Relaxed structures from a DFT study of a Si dangling bond (backed by three C) near the interface of SiO2 on 4H-SiC(11-20)

They can include metastable forms and reference structures, such as a clean host or a free molecule. Learned potentials proposed many of the starting structures, and made any amorphous part.

A reaction's end (C80H4O57Si106, charge +1, net moment 1 μB), relaxed in r2SCAN:
247
Lattice="10.6618 0 0 0 10.0772 0 0.455 0.5969 26.1351" pbc="T T T"
C 8.086 2.095 0.521
Si 2.792 0.142 0.6
C 2.802 2.067 0.559
Si 6.333 7.603 0.639
C 6.415 9.5 0.574
Si 8.118 0.192 0.703
Si 0.999 2.631 0.741
Si 4.553 5.187 0.707
C 4.541 7.069 0.652
C 10.041 7.219 0.727
C 1.076 9.508 0.742
Si 6.347 2.733 0.794
C 0.923 4.526 0.757
C 6.322 4.591 0.824
Si 9.913 5.353 0.764
Si 1.166 7.664 0.874
Si 5.439 0.05 2.104
Si 3.613 2.685 2.14
Si 9.029 2.734 2.128
Si 0.124 0.169 2.213
C 0.119 2.055 2.249
C 3.673 4.551 2.229
C 7.265 7.114 2.206
Si 3.704 7.695 2.24
Si 9.047 7.77 2.224
C 3.66 9.599 2.178
C 9.01 9.658 2.221
C 5.384 1.979 2.253
C 9.025 4.621 2.257
Si 1.893 5.163 2.276
Si 7.258 5.238 2.297
C 1.97 7.028 2.361
H 5.185 1.728 3.321
Si 2.796 0.16 3.741
C 2.793 2.06 3.727
C 8.156 2.089 3.716
C 6.35 9.618 3.702
Si 8.128 0.186 3.753
Si 1.006 2.682 3.79
C 1.013 4.562 3.81
C 6.354 4.606 3.809
Si 4.562 5.203 3.78
Si 9.909 5.217 3.802
C 4.606 7.098 3.766
C 9.91 7.117 3.776
Si 1.032 7.719 3.819
Si 6.376 7.728 3.759
C 1.024 9.61 3.754
Si 6.468 2.778 3.879
Si 0.136 0.168 5.308
Si 5.469 0.159 5.289
C 0.137 2.06 5.322
C 5.479 2.075 5.305
Si 3.679 2.697 5.294
Si 9.038 2.701 5.313
C 3.687 4.579 5.313
C 9.021 4.586 5.329
Si 1.909 5.208 5.338
C 1.92 7.103 5.341
C 7.252 7.117 5.306
Si 3.698 7.726 5.309
Si 9.027 7.739 5.317
C 3.691 9.62 5.284
C 9.012 9.631 5.293
Si 7.253 5.231 5.355
Si 2.801 0.17 6.84
Si 8.133 0.176 6.846
C 2.804 2.065 6.828
C 8.132 2.072 6.838
C 4.585 7.106 6.839
C 1.022 9.62 6.846
C 6.355 9.622 6.828
Si 1.024 2.691 6.869
Si 6.359 2.696 6.878
C 1.026 4.578 6.869
C 6.356 4.583 6.867
Si 4.578 5.213 6.861
Si 9.915 5.217 6.869
C 9.914 7.112 6.85
Si 1.03 7.731 6.873
Si 6.359 7.733 6.85
C 5.462 2.067 8.395
C 10.794 2.069 8.404
Si 3.684 2.691 8.383
Si 9.02 2.696 8.396
C 3.692 4.578 8.391
C 9.024 4.583 8.393
Si 1.917 5.211 8.412
Si 7.249 5.215 8.408
C 1.92 7.107 8.399
C 7.251 7.109 8.38
Si 3.695 7.729 8.383
Si 9.027 7.734 8.394
C 3.687 9.617 8.375
C 9.017 9.623 8.38
Si 5.462 10.249 8.385
Si 10.794 10.252 8.397
C 2.791 2.062 9.905
C 8.124 2.069 9.926
Si 6.348 2.692 9.95
C 1.031 4.581 9.946
C 6.362 4.58 9.938
Si 4.586 5.208 9.936
Si 9.919 5.214 9.933
C 4.592 7.101 9.903
C 9.923 7.109 9.923
Si 1.033 7.733 9.941
Si 6.366 7.732 9.924
C 1.015 9.625 9.933
C 6.348 9.621 9.919
Si 2.793 10.246 9.925
Si 8.126 10.251 9.926
Si 1.017 2.693 9.959
Si 3.671 2.683 11.445
C 7.28 7.108 11.447
Si 3.704 7.716 11.439
C 5.447 2.07 11.486
C 10.776 2.083 11.515
Si 9.006 2.695 11.472
C 3.698 4.565 11.467
C 9.036 4.583 11.461
Si 1.931 5.213 11.489
Si 7.259 5.211 11.476
C 1.93 7.107 11.465
Si 9.051 7.739 11.47
C 3.679 9.606 11.46
C 9.008 9.625 11.459
Si 5.444 10.255 11.466
Si 10.784 10.261 11.484
C 2.738 2.038 12.921
C 4.649 7.039 12.908
C 8.086 2.05 12.998
Si 6.333 2.691 13.05
C 6.379 4.573 13.027
Si 4.598 5.162 13.018
Si 9.951 5.234 12.983
C 9.953 7.117 13.011
Si 1.073 7.746 13.023
Si 6.384 7.741 12.965
C 0.999 9.622 13.017
C 6.306 9.632 12.995
Si 2.766 10.235 13.001
Si 8.085 10.23 12.998
Si 1.021 2.728 13.073
C 1.082 4.625 13.058
Si 8.975 2.734 14.449
Si 3.856 7.682 14.41
Si 3.568 2.595 14.451
C 9.037 4.613 14.488
Si 7.287 5.302 14.51
C 2.074 7.208 14.542
C 7.261 7.161 14.51
Si 9.02 7.704 14.542
C 3.721 9.524 14.491
C 8.988 9.56 14.477
Si 10.698 10.219 14.524
C 5.357 2.04 14.576
C 10.72 2.038 14.594
C 3.724 4.499 14.6
Si 1.992 5.328 14.614
Si 5.449 10.222 14.595
H 8.495 9.939 15.38
H 2.865 2.078 15.64
O 4.757 7.259 15.744
O 0.96 5.054 15.84
O 3.06 9.479 15.818
O 6.2 9.463 15.848
O 5.467 2.692 15.89
O 6.434 5.006 15.872
Si 10.014 5.312 15.931
O 9.701 6.923 15.865
O 0.56 9.467 15.875
O 8.443 2.338 15.966
O 0.333 2.431 16.002
Si 4.986 4.285 16.004
Si 6.293 7.815 15.985
Si 1.784 8.408 15.974
Si 9.674 2.798 16.95
O 9.595 4.418 17.232
O 4.351 4.612 17.44
O 6.936 7.473 17.439
O 1.66 7.603 17.36
O 9.663 2.04 18.341
Si 7.166 8.114 18.923
Si 4.549 4.278 18.999
Si 1.733 7.797 18.958
O 8.612 8.861 18.971
O 3.311 8.045 19.227
O 5.863 9.054 19.153
O 4.014 2.805 19.308
O 6.115 4.331 19.373
O 0.635 8.926 19.36
O 3.733 10.433 19.697
Si 9.298 2.094 19.909
O 3.734 5.312 19.909
O 1.395 6.482 19.852
Si 4.42 9.014 19.873
Si 9.835 9.201 19.999
O 1.711 1.992 20.247
O 7.746 2.43 20.152
O 7.197 7.079 20.161
Si 3.304 1.756 20.278
O 9.676 0.65 20.481
Si 6.878 3.688 20.647
O 10.15 3.2 20.718
Si 2.452 5.697 20.806
Si 0.971 2.975 21.292
O 7.761 4.846 21.329
O 1.721 4.399 21.414
O 9.721 8.38 21.382
O 4.624 8.611 21.425
Si 7.184 6.325 21.59
O 3.693 1.844 21.849
O 5.822 3.25 21.771
O 3.02 6.589 22.043
O 5.668 6.314 22.178
Si 4.423 7.33 22.385
Si 5.013 2.216 22.681
O 8.117 6.967 22.75
O 0.974 2.28 22.771
Si 8.989 8.323 22.807
O 5.897 0.906 22.96
O 7.985 9.543 23.14
Si 7.186 0.644 23.893
O 8.084 2.001 23.911
O 4.428 7.861 23.914
O 10.134 8.259 23.96
O 4.629 2.88 24.103
Si 0.849 3.113 24.141
O 10.032 3.775 24.053
O 2.24 3.97 24.315
O 7.555 4.52 24.449
Si 8.634 3.281 24.721
Si 3.65 3.649 25.107
Si 3.957 8.334 25.364
Si 10.305 8.97 25.387
O 6.469 10.5 25.37
O 4.303 5.089 25.527
Si 7.753 5.772 25.489
O 7.425 7.389 25.45
O 0.97 9.945 25.514
O 3.871 9.975 25.47
O 9.154 10.107 25.518
O 0.736 2.442 25.621
O 9.358 5.638 25.674
O 2.468 7.731 25.696
H 1.908 5.519 26.023

A reaction's end (C80H4O57Si106, charge +1, net moment 1 μB), relaxed in HSE06:
247
Lattice="10.6618 0 0 0 10.0772 0 0.455 0.5969 26.1351" pbc="T T T"
C 8.103 2.114 0.542
Si 2.799 0.152 0.631
C 2.826 2.075 0.595
C 6.415 9.519 0.62
Si 8.116 0.21 0.728
Si 4.571 5.188 0.735
C 4.549 7.076 0.669
Si 6.341 7.62 0.674
Si 1.024 2.636 0.778
Si 6.33 2.726 0.782
C 0.934 4.531 0.793
C 6.335 4.595 0.837
Si 9.922 5.352 0.801
C 10.049 7.221 0.754
C 1.077 9.514 0.76
Si 1.173 7.67 0.902
Si 9.02 2.728 2.145
Si 5.447 0.147 2.166
Si 0.125 0.171 2.23
Si 3.697 2.666 2.191
C 7.27 7.108 2.233
Si 9.046 7.772 2.242
C 3.673 9.616 2.204
C 9.014 9.658 2.241
C 5.46 2.035 2.269
C 0.118 2.055 2.271
C 3.683 4.55 2.253
C 9.027 4.619 2.283
Si 1.912 5.161 2.297
Si 7.25 5.224 2.32
Si 3.718 7.712 2.255
C 1.984 7.031 2.385
C 2.792 2.059 3.746
C 8.132 2.088 3.729
C 6.356 9.616 3.732
Si 2.8 0.167 3.75
Si 8.126 0.196 3.763
Si 1.012 2.68 3.797
Si 6.35 2.682 3.786
C 1.016 4.561 3.828
C 6.348 4.572 3.824
Si 4.578 5.2 3.786
Si 9.911 5.214 3.812
C 4.613 7.099 3.782
C 9.916 7.115 3.792
Si 1.035 7.72 3.828
Si 6.379 7.732 3.769
C 1.027 9.609 3.771
Si 0.132 0.169 5.308
Si 5.463 0.168 5.283
C 0.126 2.059 5.331
C 5.461 2.06 5.321
Si 3.683 2.684 5.29
Si 9.016 2.694 5.292
C 3.687 4.574 5.323
C 9.018 4.581 5.339
Si 1.914 5.205 5.34
Si 7.243 5.21 5.337
C 7.255 7.105 5.316
Si 3.7 7.725 5.308
Si 9.024 7.735 5.317
C 3.688 9.613 5.297
C 9.013 9.626 5.306
C 1.923 7.099 5.355
Si 2.797 0.169 6.832
Si 8.127 0.174 6.838
C 2.793 2.063 6.835
C 8.124 2.068 6.841
Si 6.348 2.689 6.85
C 4.587 7.102 6.846
Si 6.36 7.729 6.84
C 6.351 9.617 6.835
Si 1.016 2.688 6.859
C 1.022 4.576 6.876
C 6.352 4.577 6.871
Si 4.579 5.208 6.85
Si 9.911 5.212 6.859
C 9.916 7.108 6.858
Si 1.029 7.729 6.867
C 1.021 9.618 6.853
C 5.455 2.064 8.394
C 10.785 2.068 8.407
Si 3.678 2.688 8.365
Si 9.012 2.693 8.377
C 3.689 4.577 8.392
C 9.021 4.581 8.395
Si 1.915 5.211 8.399
Si 7.248 5.213 8.388
C 1.921 7.106 8.402
C 7.252 7.106 8.383
Si 3.696 7.727 8.37
Si 9.026 7.732 8.383
C 3.685 9.616 8.379
C 9.014 9.621 8.382
Si 5.46 10.246 8.37
Si 10.79 10.252 8.384
C 2.781 2.061 9.899
C 8.116 2.068 9.926
Si 1.007 2.695 9.94
Si 6.345 2.693 9.917
C 1.028 4.581 9.944
C 6.359 4.579 9.934
Si 4.584 5.211 9.915
Si 9.917 5.214 9.915
C 4.594 7.102 9.901
C 9.924 7.108 9.921
Si 1.033 7.734 9.925
Si 6.368 7.729 9.907
C 1.013 9.626 9.931
C 6.348 9.62 9.919
Si 2.79 10.245 9.908
Si 8.124 10.249 9.911
Si 3.659 2.691 11.411
Si 7.263 5.214 11.447
C 7.284 7.106 11.443
Si 3.705 7.719 11.42
Si 5.443 10.246 11.445
C 5.432 2.065 11.472
C 10.768 2.085 11.515
Si 8.998 2.699 11.451
C 3.695 4.57 11.458
C 9.034 4.582 11.456
Si 1.928 5.22 11.468
C 1.932 7.111 11.46
Si 9.057 7.739 11.453
C 3.68 9.609 11.455
C 9.01 9.627 11.452
Si 10.785 10.262 11.466
C 2.738 2.043 12.903
C 4.654 7.048 12.898
Si 6.393 7.734 12.95
C 8.063 2.045 13.007
Si 6.332 2.709 12.963
C 1.085 4.633 13.047
C 6.371 4.57 13.016
Si 4.597 5.176 12.985
Si 9.953 5.24 12.963
C 9.96 7.121 13.001
Si 1.079 7.756 13.004
C 1.005 9.631 13.005
C 6.313 9.629 12.983
Si 2.77 10.24 12.98
Si 8.094 10.222 12.98
Si 1.004 2.737 13.056
Si 3.525 2.646 14.409
Si 8.977 2.74 14.444
Si 3.874 7.69 14.401
C 9.042 4.617 14.472
Si 7.298 5.298 14.487
C 2.09 7.233 14.53
C 7.264 7.153 14.503
Si 9.027 7.703 14.523
C 3.72 9.556 14.499
C 8.991 9.56 14.464
Si 10.7 10.226 14.503
C 5.359 2.022 14.637
C 10.721 2.047 14.584
C 3.728 4.514 14.582
Si 1.983 5.353 14.588
Si 5.493 10.185 14.579
H 8.505 9.939 15.371
H 2.898 2.101 15.629
O 4.768 7.259 15.733
O 5.501 2.671 15.827
O 6.441 4.958 15.843
O 0.966 5.079 15.818
O 9.705 6.93 15.845
O 6.221 9.447 15.84
O 3.071 9.504 15.788
Si 10.02 5.324 15.912
O 0.574 9.487 15.853
O 8.458 2.35 15.963
O 0.335 2.452 15.965
Si 4.969 4.324 15.983
Si 6.31 7.801 15.988
Si 1.79 8.429 15.968
Si 9.693 2.816 16.942
O 9.608 4.434 17.208
O 1.673 7.634 17.348
O 4.348 4.558 17.421
O 6.942 7.462 17.435
O 9.702 2.078 18.335
Si 7.156 8.103 18.933
Si 4.536 4.271 19.006
Si 1.714 7.805 18.959
O 8.592 8.858 18.98
O 5.841 9.025 19.135
O 3.283 8.061 19.234
O 3.964 2.82 19.304
O 0.601 8.915 19.341
O 6.101 4.316 19.359
O 3.747 10.447 19.628
O 1.385 6.477 19.827
Si 9.32 2.121 19.907
O 3.728 5.347 19.859
Si 4.403 9.023 19.871
Si 9.815 9.207 20.009
O 7.771 2.475 20.116
O 7.186 7.064 20.153
Si 3.3 1.738 20.275
O 1.708 1.965 20.279
O 9.665 0.663 20.447
Si 6.872 3.695 20.647
O 10.176 3.204 20.732
Si 2.456 5.711 20.785
Si 0.994 2.977 21.319
O 7.727 4.864 21.335
O 1.758 4.395 21.379
O 9.721 8.418 21.402
O 4.596 8.644 21.423
Si 7.169 6.348 21.604
O 5.81 3.223 21.74
O 3.724 1.779 21.825
O 3.016 6.612 22.008
O 5.652 6.36 22.174
Si 4.402 7.365 22.395
Si 5.009 2.208 22.686
O 8.109 7.008 22.735
O 1.012 2.319 22.802
Si 8.988 8.358 22.834
O 5.912 0.932 23.015
O 7.993 9.581 23.154
O 4.388 7.884 23.918
Si 7.202 0.664 23.95
O 8.088 2.024 23.961
O 4.544 2.919 24.044
O 10.131 8.28 23.981
O 10.043 3.774 24.076
Si 0.86 3.139 24.184
O 2.226 4.021 24.364
O 7.595 4.555 24.465
Si 8.65 3.303 24.775
Si 3.643 3.667 25.137
Si 3.955 8.345 25.392
Si 10.302 8.976 25.421
O 6.484 10.472 25.406
Si 7.77 5.787 25.532
O 7.448 7.406 25.487
O 3.87 9.981 25.498
O 9.147 10.107 25.547
O 4.319 5.091 25.555
O 0.965 9.951 25.555
O 0.765 2.451 25.651
O 9.377 5.642 25.707
O 2.47 7.74 25.723
H 6.012 2.885 25.754
H 1.914 5.527 26.058

A reaction's end (C80H4O57Si106, charge +1, net moment 1 μB), relaxed in HSE06:
247
Lattice="10.6618 0 0 0 10.0772 0 0.455 0.5969 26.1351" pbc="T T T"
C 8.087 2.089 0.55
Si 2.787 0.132 0.616
C 2.805 2.059 0.573
C 6.412 9.495 0.586
Si 8.115 0.184 0.726
Si 4.553 5.18 0.729
C 4.539 7.061 0.665
C 10.042 7.212 0.744
Si 6.332 7.594 0.658
Si 1.004 2.627 0.755
Si 6.35 2.729 0.827
C 0.925 4.521 0.778
Si 9.914 5.347 0.79
C 1.068 9.502 0.75
C 6.32 4.584 0.855
Si 1.166 7.659 0.894
Si 9.03 2.727 2.146
Si 5.439 10.118 2.116
Si 0.124 0.162 2.225
Si 3.613 2.678 2.153
C 3.672 4.544 2.246
C 7.267 7.109 2.222
Si 9.048 7.764 2.239
C 3.659 9.593 2.19
C 9.011 9.651 2.238
C 0.12 2.047 2.261
C 5.383 1.971 2.279
C 9.026 4.614 2.277
Si 1.894 5.156 2.292
Si 7.261 5.234 2.32
Si 3.705 7.689 2.251
C 1.972 7.02 2.377
H 5.17 1.705 3.341
C 2.792 2.054 3.736
C 8.155 2.083 3.727
C 6.349 9.613 3.712
Si 2.795 0.154 3.75
Si 8.127 0.181 3.765
Si 1.006 2.675 3.799
C 1.014 4.555 3.823
C 6.354 4.601 3.824
Si 4.563 5.199 3.791
Si 9.911 5.211 3.816
C 4.609 7.093 3.774
C 9.912 7.11 3.787
Si 1.033 7.713 3.83
Si 6.377 7.722 3.77
C 1.025 9.604 3.763
Si 6.465 2.771 3.885
Si 0.135 0.163 5.313
Si 5.468 0.154 5.294
C 0.135 2.054 5.329
C 5.477 2.069 5.311
Si 3.679 2.691 5.299
Si 9.037 2.695 5.318
C 3.687 4.574 5.32
C 9.021 4.58 5.337
Si 1.911 5.203 5.346
C 1.923 7.097 5.348
C 7.255 7.111 5.312
Si 3.699 7.72 5.314
Si 9.028 7.734 5.323
C 3.691 9.614 5.289
C 9.012 9.625 5.3
Si 7.254 5.226 5.364
Si 2.8 0.165 6.841
Si 8.132 0.171 6.848
C 2.802 2.06 6.829
C 8.13 2.066 6.839
C 4.588 7.101 6.84
C 1.023 9.615 6.847
C 6.355 9.618 6.829
Si 1.023 2.685 6.871
Si 6.358 2.691 6.879
C 1.026 4.573 6.872
C 6.356 4.578 6.87
Si 4.58 5.208 6.864
Si 9.916 5.212 6.872
C 9.917 7.107 6.853
Si 1.032 7.726 6.875
Si 6.36 7.728 6.852
C 5.46 2.062 8.393
C 10.792 2.064 8.402
Si 3.683 2.686 8.38
Si 9.019 2.691 8.394
C 3.693 4.574 8.389
C 9.024 4.579 8.392
Si 1.919 5.207 8.41
Si 7.251 5.211 8.407
C 1.923 7.102 8.397
C 7.254 7.105 8.378
Si 3.697 7.724 8.38
Si 9.028 7.73 8.392
C 3.687 9.613 8.372
C 9.017 9.618 8.377
Si 5.461 10.245 8.382
Si 10.794 10.248 8.394
C 2.789 2.057 9.898
C 8.121 2.065 9.92
Si 6.347 2.688 9.943
C 1.032 4.576 9.941
C 6.362 4.576 9.933
Si 4.587 5.204 9.93
Si 9.921 5.21 9.927
C 4.595 7.097 9.896
C 9.926 7.104 9.917
Si 1.035 7.729 9.934
Si 6.368 7.728 9.917
C 1.016 9.621 9.926
C 6.348 9.617 9.912
Si 2.792 10.242 9.918
Si 8.125 10.247 9.919
Si 1.016 2.689 9.954
Si 3.67 2.68 11.434
C 7.284 7.104 11.437
Si 3.707 7.713 11.428
C 3.68 9.602 11.448
C 9.009 9.622 11.447
C 5.445 2.066 11.475
C 10.774 2.08 11.505
Si 9.005 2.691 11.462
C 3.698 4.562 11.457
C 9.036 4.579 11.451
Si 1.933 5.21 11.479
Si 7.26 5.208 11.467
C 1.933 7.103 11.456
Si 9.054 7.735 11.459
Si 5.443 10.252 11.453
Si 10.784 10.258 11.472
C 2.735 2.034 12.905
C 4.653 7.035 12.892
C 8.085 2.047 12.985
Si 6.332 2.687 13.034
C 1.083 4.622 13.044
C 6.38 4.57 13.013
Si 4.6 5.159 13.004
Si 9.953 5.232 12.967
C 9.958 7.114 12.995
Si 1.077 7.744 13.01
Si 6.386 7.74 12.95
C 1.001 9.62 13
C 6.306 9.63 12.979
Si 2.766 10.232 12.985
Si 8.085 10.227 12.981
Si 1.018 2.724 13.06
Si 3.57 2.595 14.428
Si 8.979 2.733 14.432
Si 3.861 7.684 14.391
C 9.038 4.612 14.469
Si 7.287 5.303 14.492
C 2.079 7.209 14.526
C 7.263 7.162 14.494
Si 9.023 7.702 14.52
C 3.715 9.526 14.479
C 8.989 9.558 14.457
Si 10.697 10.219 14.503
C 5.358 2.043 14.557
C 10.723 2.039 14.584
C 3.726 4.498 14.581
Si 1.995 5.329 14.594
Si 5.445 10.223 14.571
H 8.495 9.936 15.361
H 2.875 2.082 15.624
O 4.761 7.269 15.723
O 6.431 5.008 15.849
O 0.962 5.061 15.816
O 9.702 6.922 15.84
O 0.562 9.465 15.849
O 3.059 9.482 15.784
O 6.202 9.468 15.82
O 5.474 2.691 15.852
Si 10.019 5.315 15.905
O 8.455 2.342 15.951
O 0.335 2.438 15.969
Si 4.991 4.278 15.982
Si 6.294 7.824 15.965
Si 1.787 8.413 15.955
Si 9.687 2.81 16.926
O 9.605 4.426 17.205
O 1.668 7.628 17.349
O 4.362 4.591 17.421
O 6.932 7.495 17.423
O 9.685 2.068 18.323
Si 1.715 7.814 18.949
Si 7.153 8.118 18.914
Si 4.539 4.288 18.987
O 8.591 8.871 18.979
O 3.282 8.078 19.242
O 5.845 9.042 19.156
O 3.989 2.83 19.317
O 0.607 8.928 19.345
O 6.096 4.34 19.382
O 3.754 10.459 19.692
O 1.382 6.496 19.839
Si 9.308 2.12 19.887
O 3.718 5.341 19.866
Si 4.407 9.029 19.88
Si 9.817 9.219 19.995
O 7.759 2.468 20.122
O 7.193 7.076 20.142
Si 3.308 1.768 20.288
O 1.715 1.987 20.273
O 9.665 0.671 20.453
Si 6.877 3.701 20.644
O 10.162 3.211 20.71
Si 2.448 5.715 20.781
Si 0.977 2.991 21.295
O 7.746 4.864 21.33
O 1.731 4.411 21.393
O 9.72 8.426 21.394
O 4.602 8.634 21.433
Si 7.177 6.346 21.579
O 5.845 3.237 21.776
O 3.71 1.849 21.854
O 3.019 6.597 22.02
O 5.665 6.348 22.171
Si 4.409 7.347 22.383
Si 5.022 2.223 22.692
O 8.114 6.993 22.73
O 0.977 2.317 22.781
Si 8.987 8.344 22.815
O 5.9 0.919 22.998
O 7.983 9.555 23.167
Si 7.187 0.65 23.925
O 4.4 7.857 23.919
O 8.088 2.001 23.955
O 10.126 8.266 23.973
O 4.619 2.897 24.103
O 10.029 3.773 24.087
Si 0.849 3.126 24.161
O 2.236 3.983 24.346
O 7.556 4.512 24.489
Si 8.637 3.28 24.761
Si 3.649 3.65 25.124
Si 3.948 8.326 25.376
Si 10.301 8.964 25.405
O 6.475 10.496 25.4
Si 7.754 5.761 25.527
O 7.423 7.371 25.477
O 0.964 9.939 25.544
O 3.867 9.963 25.49
O 9.151 10.098 25.545
O 0.744 2.441 25.634
O 4.307 5.08 25.554
O 9.356 5.625 25.707
O 2.463 7.726 25.717
H 1.906 5.517 26.043
